Relaxed structures from a DFT study of the fcc Cu(111) / hcp Ru(0001) junction

They can include metastable forms and reference structures, such as a clean host or a free molecule. Learned potentials proposed many of the starting structures, and made any amorphous part.

The stack (Cu65Ru60), relaxed in r2SCAN under constraints:
125
Lattice="9.2419 0 0 -4.621 8.0038 0 0 0 33" pbc="T T F"
Cu 5.332 0.205 6.5
Cu 2.844 0.821 6.5
Cu 0.355 1.437 6.5
Cu 7.109 2.052 6.5
Cu 4.621 2.668 6.5
Cu 2.133 3.284 6.5
Cu -0.355 3.899 6.5
Cu 6.398 4.515 6.5
Cu 3.91 5.131 6.5
Cu 1.422 5.746 6.5
Cu -1.066 6.362 6.5
Cu -3.555 6.978 6.5
Cu 3.199 7.593 6.5
Cu 1.422 0.41 8.544
Cu 8.176 1.026 8.544
Cu 5.687 1.642 8.544
Cu 3.199 2.257 8.544
Cu 0.711 2.873 8.544
Cu -1.777 3.489 8.544
Cu 4.976 4.104 8.544
Cu 2.488 4.72 8.544
Cu 0 5.336 8.544
Cu -2.488 5.952 8.544
Cu 4.266 6.567 8.544
Cu 1.777 7.183 8.544
Cu -0.711 7.799 8.544
Cu 0.002 0.004 10.575
Cu 6.747 0.602 10.565
Cu 4.27 1.219 10.579
Cu 1.798 1.844 10.582
Cu -0.709 2.457 10.569
Cu 6.03 3.082 10.568
Cu 3.553 3.697 10.593
Cu 1.063 4.292 10.593
Cu -1.439 4.916 10.579
Cu 5.312 5.554 10.582
Cu 2.828 6.15 10.59
Cu 0.343 6.743 10.579
Cu -2.134 7.382 10.584
Cu 5.333 0.135 12.596
Cu 2.869 0.797 12.64
Cu 0.397 1.467 12.6
Cu 7.092 2.052 12.564
Cu 4.613 2.643 12.62
Cu -0.395 3.9 12.622
Cu 6.335 4.538 12.61
Cu -1.098 6.338 12.639
Cu -3.551 7.007 12.636
Cu 3.218 7.606 12.606
Cu 2.147 3.281 12.659
Cu 3.888 5.151 12.659
Cu 1.404 5.713 12.654
Cu 8.238 1.149 14.573
Cu 5.709 1.48 14.584
Cu -1.965 3.496 14.607
Cu 1.446 0.491 14.712
Cu 3.189 2.18 14.701
Cu 0.645 3.005 14.679
Cu 4.862 4 14.685
Cu 2.489 4.711 14.734
Cu -0.068 5.344 14.703
Cu -2.564 5.948 14.725
Cu 4.336 6.629 14.695
Cu 1.928 7.133 14.662
Cu -0.668 7.707 14.715
Ru 3.332 3.413 16.94
Ru 1.037 4.71 16.94
Ru 3.304 6.039 16.941
Ru 3.307 0.746 16.951
Ru 7.924 0.68 16.967
Ru 1.023 2.021 16.951
Ru 5.633 2.102 16.965
Ru -1.232 3.38 16.961
Ru 5.674 4.732 16.951
Ru -1.267 6.068 16.952
Ru -3.612 7.355 16.953
Ru 0.985 7.414 16.954
Ru 6.402 0.724 19.029
Ru -0.519 2.043 19.03
Ru 4.099 2.057 19.037
Ru 1.789 3.382 19.035
Ru 6.421 3.395 19.034
Ru -0.519 4.725 19.044
Ru 4.106 4.725 19.036
Ru 1.782 6.06 19.035
Ru 4.099 7.385 19.041
Ru 1.79 0.711 19.058
Ru -2.826 6.06 19.062
Ru -0.53 7.394 19.06
Ru 3.331 0.724 21.2
Ru 7.948 0.718 21.199
Ru 1.019 2.052 21.194
Ru 5.643 2.058 21.197
Ru -1.286 3.385 21.197
Ru 3.332 3.39 21.188
Ru 1.022 4.72 21.189
Ru 5.644 4.72 21.195
Ru -1.287 6.055 21.202
Ru 3.327 6.055 21.19
Ru -3.604 7.388 21.201
Ru 1.019 7.393 21.196
Ru 1.785 0.72 23.346
Ru 6.406 0.72 23.346
Ru -0.525 2.054 23.346
Ru 4.096 2.054 23.346
Ru 1.785 3.388 23.346
Ru 6.406 3.388 23.346
Ru -0.525 4.722 23.346
Ru 4.096 4.722 23.346
Ru -2.836 6.056 23.346
Ru 1.785 6.056 23.346
Ru -0.525 7.39 23.346
Ru 4.096 7.39 23.346
Ru 3.325 0.72 25.493
Ru 7.946 0.72 25.493
Ru 1.015 2.054 25.493
Ru 5.636 2.054 25.493
Ru -1.295 3.388 25.493
Ru 3.325 3.388 25.493
Ru 1.015 4.722 25.493
Ru 5.636 4.722 25.493
Ru -1.295 6.056 25.493
Ru 3.326 6.056 25.493
Ru -3.606 7.39 25.493
Ru 1.015 7.39 25.493

The stack (Cu65Ru60), relaxed in r2SCAN under constraints:
125
Lattice="9.2419 0 0 -4.621 8.0038 0 0 0 33" pbc="T T F"
Cu 5.332 0.205 6.5
Cu 2.844 0.821 6.5
Cu 0.355 1.437 6.5
Cu 7.109 2.052 6.5
Cu 4.621 2.668 6.5
Cu 2.133 3.284 6.5
Cu -0.355 3.899 6.5
Cu 6.398 4.515 6.5
Cu 3.91 5.131 6.5
Cu 1.422 5.746 6.5
Cu -1.066 6.362 6.5
Cu -3.555 6.978 6.5
Cu 3.199 7.593 6.5
Cu 1.422 0.41 8.544
Cu 8.176 1.026 8.544
Cu 5.687 1.642 8.544
Cu 3.199 2.257 8.544
Cu 0.711 2.873 8.544
Cu -1.777 3.489 8.544
Cu 4.976 4.104 8.544
Cu 2.488 4.72 8.544
Cu 0 5.336 8.544
Cu -2.488 5.952 8.544
Cu 4.266 6.567 8.544
Cu 1.777 7.183 8.544
Cu -0.711 7.799 8.544
Cu 6.746 0.608 10.572
Cu 4.246 1.243 10.573
Cu 1.768 1.849 10.595
Cu -0.723 2.438 10.589
Cu 6.027 3.07 10.583
Cu 3.543 3.703 10.586
Cu 1.054 4.296 10.579
Cu -1.428 4.9 10.575
Cu 5.344 5.538 10.583
Cu 2.853 6.156 10.568
Cu 0.35 6.763 10.563
Cu -2.126 7.384 10.586
Cu -4.605 7.996 10.586
Cu 5.278 0.216 12.574
Cu 2.823 0.823 12.642
Cu 7.057 2.042 12.634
Cu 4.58 2.693 12.637
Cu -0.367 3.848 12.63
Cu 6.394 4.486 12.638
Cu 3.945 5.162 12.622
Cu 1.444 5.745 12.574
Cu -1.061 6.3 12.597
Cu 3.212 7.615 12.598
Cu 0.348 1.426 12.662
Cu 2.127 3.305 12.651
Cu -3.521 6.967 12.651
Cu 1.728 7.259 14.541
Cu 0.142 5.236 14.614
Cu -0.786 7.635 14.619
Cu 1.39 0.384 14.722
Cu 8.076 1.11 14.686
Cu 5.508 1.617 14.675
Cu 3.149 2.221 14.708
Cu 0.778 2.855 14.718
Cu -1.786 3.453 14.714
Cu 4.974 4.129 14.734
Cu 2.609 4.832 14.657
Cu -2.451 5.84 14.707
Cu 4.262 6.698 14.684
Ru 8.809 0.285 16.946
Ru 1.847 1.65 16.943
Ru -0.464 2.975 16.946
Ru 4.144 5.599 16.95
Ru -2.78 7.006 16.946
Ru 4.183 0.344 16.961
Ru 6.533 1.641 16.954
Ru 4.179 2.964 16.95
Ru 1.813 4.274 16.95
Ru 6.467 4.326 16.953
Ru -0.495 5.683 16.96
Ru 1.861 6.953 16.975
Ru 2.626 0.31 19.034
Ru 7.248 0.301 19.031
Ru 0.31 1.64 19.036
Ru 4.943 1.649 19.048
Ru 2.625 2.976 19.041
Ru 0.3 4.313 19.035
Ru 2.622 5.633 19.038
Ru 0.312 6.981 19.026
Ru 4.933 6.965 19.045
Ru 7.239 2.98 19.055
Ru 4.935 4.307 19.065
Ru -2.006 5.644 19.054
Ru 4.167 0.308 21.195
Ru 8.785 0.304 21.191
Ru 1.852 1.641 21.188
Ru 6.478 1.637 21.198
Ru -0.457 2.974 21.192
Ru 4.163 2.972 21.199
Ru 1.848 4.307 21.194
Ru 6.475 4.31 21.204
Ru -0.459 5.647 21.198
Ru 4.159 5.641 21.2
Ru -2.768 6.98 21.195
Ru 1.853 6.974 21.2
Ru 2.618 0.306 23.347
Ru 7.239 0.306 23.347
Ru 0.307 1.64 23.347
Ru 4.928 1.64 23.347
Ru 2.618 2.974 23.347
Ru 7.239 2.974 23.347
Ru 0.307 4.308 23.347
Ru 4.928 4.308 23.347
Ru -2.003 5.642 23.347
Ru 2.618 5.642 23.347
Ru 0.307 6.976 23.347
Ru 4.928 6.976 23.347
Ru 4.158 0.306 25.493
Ru 8.779 0.306 25.493
Ru 1.848 1.64 25.493
Ru 6.469 1.64 25.493
Ru -0.463 2.974 25.493
Ru 4.158 2.974 25.493
Ru 1.848 4.308 25.493
Ru 6.469 4.308 25.493
Ru -0.463 5.642 25.493
Ru 4.158 5.642 25.493
Ru -2.773 6.976 25.493
Ru 1.848 6.976 25.493

The stack (Cu64Ru60), relaxed in r2SCAN under constraints:
124
Lattice="9.2419 0 0 -4.621 8.0038 0 0 0 33" pbc="T T F"
Cu 5.332 0.205 6.5
Cu 2.844 0.821 6.5
Cu 0.355 1.437 6.5
Cu 7.109 2.052 6.5
Cu 4.621 2.668 6.5
Cu 2.133 3.284 6.5
Cu -0.355 3.899 6.5
Cu 6.398 4.515 6.5
Cu 3.91 5.131 6.5
Cu 1.422 5.746 6.5
Cu -1.066 6.362 6.5
Cu -3.555 6.978 6.5
Cu 3.199 7.593 6.5
Cu 1.422 0.41 8.544
Cu 8.176 1.026 8.544
Cu 5.687 1.642 8.544
Cu 3.199 2.257 8.544
Cu 0.711 2.873 8.544
Cu -1.777 3.489 8.544
Cu 4.976 4.104 8.544
Cu 2.488 4.72 8.544
Cu 0 5.336 8.544
Cu -2.488 5.952 8.544
Cu 4.266 6.567 8.544
Cu 1.777 7.183 8.544
Cu -0.711 7.799 8.544
Cu 9.208 0.011 10.583
Cu 6.749 0.639 10.598
Cu 4.265 1.201 10.581
Cu 1.772 1.812 10.585
Cu -0.69 2.476 10.584
Cu 6.07 3.095 10.554
Cu 3.554 3.649 10.553
Cu 1.087 4.29 10.595
Cu -1.403 4.94 10.575
Cu 5.295 5.553 10.55
Cu 2.815 6.159 10.577
Cu 0.352 6.769 10.604
Cu -2.162 7.372 10.595
Cu 6.364 4.641 12.545
Cu 3.822 5.027 12.546
Cu 2.875 0.788 12.644
Cu 7.185 2.151 12.64
Cu 4.748 2.634 12.557
Cu 2.177 3.161 12.641
Cu -0.351 3.957 12.642
Cu -3.699 6.996 12.633
Cu 3.133 7.56 12.642
Cu 5.385 0.197 12.661
Cu 0.343 1.437 12.666
Cu 1.38 5.689 12.657
Cu -1.106 6.426 12.657
Cu 4.102 0.085 14.732
Cu 8.857 0.126 14.728
Cu 6.339 1.396 14.736
Cu 1.82 1.498 14.727
Cu -0.485 2.715 14.727
Cu 1.865 4.251 14.737
Cu -0.401 5.392 14.733
Cu -2.646 6.69 14.738
Cu 1.868 6.858 14.732
Cu 4.018 2.84 14.763
Cu 6.486 3.963 14.77
Cu 4.274 5.557 14.769
Ru 1.095 0.104 16.881
Ru 5.697 0.107 16.901
Ru 3.391 1.442 16.892
Ru 8.006 1.44 16.882
Ru 1.086 2.79 16.881
Ru 5.691 2.768 16.899
Ru -1.222 4.11 16.892
Ru 3.393 4.131 16.898
Ru 5.721 5.44 16.898
Ru 1.085 5.458 16.901
Ru -1.215 6.775 16.901
Ru 3.394 6.788 16.894
Ru 4.162 0.112 18.995
Ru 8.788 0.113 18.975
Ru 1.852 1.446 18.974
Ru 6.474 1.444 18.987
Ru -0.457 2.777 18.974
Ru 4.161 2.78 18.987
Ru 1.854 4.114 18.986
Ru 6.476 4.109 18.987
Ru -0.456 5.444 18.995
Ru 4.167 5.45 18.987
Ru -2.766 6.781 18.986
Ru 1.856 6.782 18.995
Ru 1.085 0.112 21.142
Ru 5.706 0.111 21.144
Ru 3.393 1.446 21.144
Ru 8.018 1.444 21.142
Ru 1.084 2.778 21.142
Ru 5.705 2.778 21.144
Ru -1.225 4.11 21.144
Ru 3.395 4.114 21.144
Ru 1.086 5.446 21.144
Ru 5.707 5.446 21.144
Ru -1.226 6.78 21.144
Ru 3.398 6.782 21.144
Ru 4.16 0.111 23.292
Ru 8.781 0.111 23.292
Ru 1.849 1.445 23.292
Ru 6.47 1.445 23.292
Ru -0.461 2.778 23.292
Ru 4.16 2.778 23.292
Ru 1.849 4.112 23.292
Ru 6.47 4.112 23.292
Ru -0.461 5.446 23.292
Ru 4.16 5.446 23.292
Ru -2.772 6.78 23.292
Ru 1.849 6.78 23.292
Ru 1.079 0.111 25.438
Ru 5.7 0.111 25.438
Ru 3.39 1.445 25.438
Ru 8.011 1.445 25.438
Ru 1.079 2.778 25.438
Ru 5.7 2.778 25.438
Ru -1.231 4.112 25.438
Ru 3.39 4.112 25.438
Ru 1.079 5.446 25.438
Ru 5.7 5.446 25.438
Ru -1.231 6.78 25.438
Ru 3.39 6.78 25.438

The stack (Cu64Ru60), relaxed in r2SCAN under constraints:
124
Lattice="9.2419 0 0 -4.621 8.0038 0 0 0 33" pbc="T T F"
Cu 5.332 0.205 6.5
Cu 2.844 0.821 6.5
Cu 0.355 1.437 6.5
Cu 7.109 2.052 6.5
Cu 4.621 2.668 6.5
Cu 2.133 3.284 6.5
Cu -0.355 3.899 6.5
Cu 6.398 4.515 6.5
Cu 3.91 5.131 6.5
Cu 1.422 5.746 6.5
Cu -1.066 6.362 6.5
Cu -3.555 6.978 6.5
Cu 3.199 7.593 6.5
Cu 1.422 0.41 8.544
Cu 8.176 1.026 8.544
Cu 5.687 1.642 8.544
Cu 3.199 2.257 8.544
Cu 0.711 2.873 8.544
Cu -1.777 3.489 8.544
Cu 4.976 4.104 8.544
Cu 2.488 4.72 8.544
Cu 0 5.336 8.544
Cu -2.488 5.952 8.544
Cu 4.266 6.567 8.544
Cu 1.777 7.183 8.544
Cu -0.711 7.799 8.544
Cu 6.761 0.61 10.582
Cu 4.27 1.223 10.583
Cu 1.768 1.839 10.575
Cu -0.717 2.463 10.583
Cu 6.039 3.072 10.602
Cu 3.546 3.677 10.581
Cu 1.05 4.31 10.57
Cu -1.431 4.927 10.581
Cu 5.323 5.528 10.583
Cu 2.84 6.136 10.57
Cu 0.364 6.773 10.57
Cu -2.135 7.387 10.575
Cu 4.622 7.993 10.575
Cu 5.363 0.21 12.625
Cu 2.817 0.832 12.615
Cu 0.347 1.405 12.617
Cu 7.121 2.037 12.648
Cu 4.597 2.653 12.648
Cu 2.07 3.284 12.601
Cu -0.388 3.92 12.626
Cu 6.393 4.532 12.648
Cu 3.895 5.089 12.626
Cu 1.417 5.74 12.615
Cu -1.038 6.404 12.601
Cu -3.535 6.984 12.616
Cu 3.218 7.535 12.601
Cu 8.201 0.823 14.629
Cu 3.001 2.316 14.63
Cu 0.523 2.794 14.632
Cu -2.344 6.073 14.629
Cu 4.411 6.442 14.63
Cu -0.694 7.982 14.63
Cu 5.665 1.675 14.686
Cu -1.813 3.451 14.687
Cu 5.009 4.088 14.686
Cu 2.412 4.686 14.688
Cu 0.004 5.403 14.688
Cu 1.826 7.129 14.686
Ru 1.419 0.403 16.8
Ru 6.032 0.407 16.901
Ru 3.776 1.707 16.892
Ru -0.887 1.793 16.893
Ru 1.473 3.083 16.897
Ru 6.04 3.071 16.897
Ru -0.891 4.397 16.903
Ru 3.736 4.411 16.902
Ru -3.251 5.714 16.893
Ru 1.419 5.74 16.911
Ru -0.908 7.021 16.897
Ru 3.694 7.115 16.897
Ru -0.113 0.411 18.942
Ru 2.19 1.726 18.941
Ru -2.444 7.078 18.941
Ru 4.497 0.39 18.985
Ru 6.813 1.736 18.987
Ru -0.11 3.077 18.986
Ru 4.495 3.069 18.987
Ru -2.433 4.409 18.987
Ru 2.188 4.409 19.011
Ru -0.12 5.739 19.01
Ru 4.488 5.747 18.987
Ru 2.186 7.073 19.01
Ru 1.419 0.403 21.131
Ru 6.039 0.406 21.138
Ru -0.886 1.737 21.132
Ru 3.727 1.733 21.132
Ru 1.426 3.064 21.137
Ru 6.04 3.071 21.129
Ru -0.892 4.403 21.138
Ru 3.732 4.405 21.138
Ru -3.204 5.744 21.132
Ru 1.419 5.74 21.147
Ru -0.901 7.071 21.138
Ru 3.733 7.083 21.138
Ru -0.126 0.403 23.286
Ru 4.495 0.403 23.286
Ru 2.185 1.737 23.286
Ru 6.806 1.737 23.286
Ru -0.126 3.071 23.286
Ru 4.495 3.071 23.286
Ru -2.436 4.405 23.286
Ru 2.185 4.405 23.286
Ru -0.126 5.739 23.286
Ru 4.495 5.739 23.286
Ru -2.436 7.073 23.286
Ru 2.185 7.073 23.286
Ru 1.414 0.403 25.432
Ru 6.035 0.403 25.432
Ru -0.896 1.737 25.432
Ru 3.725 1.737 25.432
Ru 1.414 3.071 25.432
Ru 6.035 3.071 25.432
Ru -0.896 4.405 25.432
Ru 3.725 4.405 25.432
Ru -3.207 5.739 25.432
Ru 1.414 5.739 25.432
Ru -0.896 7.073 25.432
Ru 3.725 7.073 25.432

The stack (Cu63Ru60), relaxed in r2SCAN under constraints:
123
Lattice="9.2419 0 0 -4.621 8.0038 0 0 0 33" pbc="T T F"
Cu 5.332 0.205 6.5
Cu 2.844 0.821 6.5
Cu 0.355 1.437 6.5
Cu 7.109 2.052 6.5
Cu 4.621 2.668 6.5
Cu 2.133 3.284 6.5
Cu -0.355 3.899 6.5
Cu 6.398 4.515 6.5
Cu 3.91 5.131 6.5
Cu 1.422 5.746 6.5
Cu -1.066 6.362 6.5
Cu -3.555 6.978 6.5
Cu 3.199 7.593 6.5
Cu 1.422 0.41 8.544
Cu 8.176 1.026 8.544
Cu 5.687 1.642 8.544
Cu 3.199 2.257 8.544
Cu 0.711 2.873 8.544
Cu -1.777 3.489 8.544
Cu 4.976 4.104 8.544
Cu 2.488 4.72 8.544
Cu 0 5.336 8.544
Cu -2.488 5.952 8.544
Cu 4.266 6.567 8.544
Cu 1.777 7.183 8.544
Cu -0.711 7.799 8.544
Cu 6.74 0.61 10.585
Cu 4.22 1.234 10.561
Cu 1.75 1.862 10.575
Cu -0.71 2.469 10.585
Cu 6.034 3.044 10.576
Cu 3.55 3.689 10.573
Cu 1.09 4.338 10.561
Cu -1.4 4.937 10.604
Cu 5.342 5.496 10.561
Cu 2.868 6.162 10.575
Cu 0.324 6.782 10.604
Cu -2.136 7.352 10.605
Cu 4.623 7.991 10.584
Cu 5.215 0.295 12.595
Cu 2.697 0.779 12.591
Cu 0.33 1.39 12.631
Cu 7.15 2.053 12.631
Cu 4.562 2.65 12.629
Cu 2.14 3.331 12.629
Cu -0.226 3.946 12.595
Cu 6.495 4.409 12.591
Cu 3.94 5.089 12.629
Cu 1.452 5.884 12.591
Cu -3.588 6.832 12.595
Cu 3.165 7.628 12.631
Cu -1.074 6.359 12.963
Cu 3.708 1.014 14.694
Cu 8.168 1.023 14.689
Cu 5.857 2.347 14.692
Cu 1.229 2.364 14.692
Cu -1.248 3.68 14.692
Cu 3.549 3.692 14.684
Cu 1.15 4.891 14.693
Cu 5.789 5.169 14.693
Cu 3.559 6.363 14.692
Cu 1.335 7.548 14.693
Cu -3.306 7.851 14.693
Ru 0.463 1.029 16.847
Ru 5.106 1.003 16.833
Ru 7.399 2.346 16.847
Ru 2.785 2.352 16.826
Ru 0.446 3.686 16.833
Ru 5.093 3.696 16.826
Ru -1.838 5.046 16.826
Ru 2.775 5.022 16.826
Ru 0.45 6.348 16.826
Ru 5.099 6.38 16.833
Ru -1.822 7.678 16.825
Ru 2.79 7.694 16.847
Ru 3.552 1.018 18.916
Ru 8.171 1.021 18.944
Ru 1.241 2.357 18.929
Ru 5.858 2.357 18.929
Ru -1.076 3.695 18.928
Ru 3.55 3.69 18.912
Ru 1.235 5.023 18.916
Ru 5.862 5.027 18.916
Ru -1.071 6.357 18.929
Ru 3.55 6.355 18.929
Ru -3.374 7.693 18.928
Ru 1.237 7.685 18.928
Ru 0.472 1.022 21.086
Ru 5.091 1.02 21.08
Ru 2.783 2.356 21.084
Ru 7.4 2.356 21.086
Ru 0.47 3.69 21.08
Ru 5.09 3.69 21.084
Ru -1.842 5.024 21.085
Ru 2.781 5.021 21.084
Ru 0.47 6.355 21.085
Ru 5.093 6.357 21.08
Ru -1.838 7.692 21.085
Ru 2.781 7.689 21.086
Ru 3.545 1.021 23.233
Ru 8.166 1.021 23.233
Ru 1.235 2.355 23.233
Ru 5.856 2.355 23.233
Ru -1.076 3.689 23.233
Ru 3.545 3.689 23.233
Ru 1.235 5.023 23.233
Ru 5.856 5.023 23.233
Ru -1.076 6.357 23.233
Ru 3.545 6.357 23.233
Ru -3.386 7.691 23.233
Ru 1.235 7.691 23.233
Ru 0.465 1.021 25.38
Ru 5.086 1.021 25.38
Ru 2.775 2.355 25.38
Ru 7.396 2.355 25.38
Ru 0.465 3.689 25.38
Ru 5.086 3.689 25.38
Ru -1.846 5.023 25.38
Ru 2.775 5.023 25.38
Ru 0.465 6.357 25.38
Ru 5.086 6.357 25.38
Ru -1.846 7.691 25.38
Ru 2.775 7.691 25.38

One of the parted halves (Cu65), relaxed in r2SCAN with the first 26 atoms held:
65
Lattice="9.2419 0 0 -4.621 8.0038 0 0 0 33" pbc="T T F"
Cu 5.332 0.205 6.5
Cu 2.844 0.821 6.5
Cu 0.355 1.437 6.5
Cu 7.109 2.052 6.5
Cu 4.621 2.668 6.5
Cu 2.133 3.284 6.5
Cu -0.355 3.899 6.5
Cu 6.398 4.515 6.5
Cu 3.91 5.131 6.5
Cu 1.422 5.746 6.5
Cu -1.066 6.362 6.5
Cu -3.555 6.978 6.5
Cu 3.199 7.593 6.5
Cu 1.422 0.41 8.544
Cu 8.176 1.026 8.544
Cu 5.687 1.642 8.544
Cu 3.199 2.257 8.544
Cu 0.711 2.873 8.544
Cu -1.777 3.489 8.544
Cu 4.976 4.104 8.544
Cu 2.488 4.72 8.544
Cu 0 5.336 8.544
Cu -2.488 5.952 8.544
Cu 4.266 6.567 8.544
Cu 1.777 7.183 8.544
Cu -0.711 7.799 8.544
Cu 0 0.003 10.577
Cu 6.752 0.619 10.577
Cu 4.265 1.236 10.577
Cu 1.776 1.851 10.579
Cu -0.713 2.467 10.576
Cu 6.042 3.081 10.577
Cu 3.555 3.697 10.578
Cu 1.067 4.313 10.577
Cu -1.423 4.927 10.578
Cu 5.331 5.545 10.578
Cu 2.842 6.16 10.578
Cu 0.355 6.777 10.577
Cu -2.133 7.391 10.577
Cu 5.328 0.211 12.611
Cu 2.841 0.829 12.613
Cu 0.352 1.441 12.612
Cu 7.107 2.06 12.611
Cu 4.62 2.675 12.612
Cu 2.132 3.292 12.612
Cu -0.356 3.906 12.612
Cu 6.395 4.521 12.612
Cu 3.907 5.138 12.612
Cu 1.42 5.753 12.613
Cu -1.067 6.368 12.611
Cu -3.556 6.984 12.611
Cu 3.198 7.6 12.612
Cu 1.421 0.42 14.627
Cu 8.173 1.035 14.626
Cu 5.686 1.65 14.624
Cu 3.196 2.267 14.628
Cu 0.712 2.882 14.627
Cu -1.779 3.498 14.625
Cu 4.973 4.112 14.626
Cu 2.485 4.729 14.628
Cu -0.002 5.344 14.626
Cu -2.493 5.958 14.626
Cu 4.264 6.576 14.626
Cu 1.776 7.192 14.624
Cu -0.714 7.805 14.625

One of the parted halves (Ru60), relaxed in r2SCAN with the first 24 atoms held:
60
Lattice="9.2419 0 0 -4.621 8.0038 0 0 0 33" pbc="T T F"
Ru 1.785 0.72 23.346
Ru 6.406 0.72 23.346
Ru -0.525 2.054 23.346
Ru 4.096 2.054 23.346
Ru 1.785 3.388 23.346
Ru 6.406 3.388 23.346
Ru -0.525 4.722 23.346
Ru 4.096 4.722 23.346
Ru -2.836 6.056 23.346
Ru 1.785 6.056 23.346
Ru -0.525 7.39 23.346
Ru 4.096 7.39 23.346
Ru 3.325 0.72 25.493
Ru 7.946 0.72 25.493
Ru 1.015 2.054 25.493
Ru 5.636 2.054 25.493
Ru -1.295 3.388 25.493
Ru 3.325 3.388 25.493
Ru 1.015 4.722 25.493
Ru 5.636 4.722 25.493
Ru -1.295 6.056 25.493
Ru 3.326 6.056 25.493
Ru -3.606 7.39 25.493
Ru 1.015 7.39 25.493
Ru 3.329 0.72 16.968
Ru 7.95 0.719 16.967
Ru 1.018 2.053 16.967
Ru 5.638 2.054 16.967
Ru -1.293 3.388 16.968
Ru 3.329 3.387 16.968
Ru 1.017 4.722 16.968
Ru 5.638 4.721 16.967
Ru -1.293 6.055 16.968
Ru 3.328 6.056 16.968
Ru -3.604 7.39 16.968
Ru 1.018 7.389 16.967
Ru 1.786 0.72 19.04
Ru 6.407 0.72 19.04
Ru -0.524 2.053 19.04
Ru 4.097 2.054 19.039
Ru 1.786 3.387 19.04
Ru 6.407 3.387 19.04
Ru -0.524 4.721 19.039
Ru 4.097 4.722 19.04
Ru -2.835 6.055 19.04
Ru 1.786 6.056 19.04
Ru -0.524 7.389 19.04
Ru 4.097 7.39 19.039
Ru 3.331 0.72 21.201
Ru 7.952 0.72 21.201
Ru 1.021 2.054 21.201
Ru 5.642 2.054 21.201
Ru -1.29 3.388 21.201
Ru 3.331 3.388 21.201
Ru 1.021 4.722 21.201
Ru 5.642 4.721 21.201
Ru -1.29 6.055 21.201
Ru 3.331 6.056 21.201
Ru -3.6 7.389 21.201
Ru 1.021 7.389 21.201
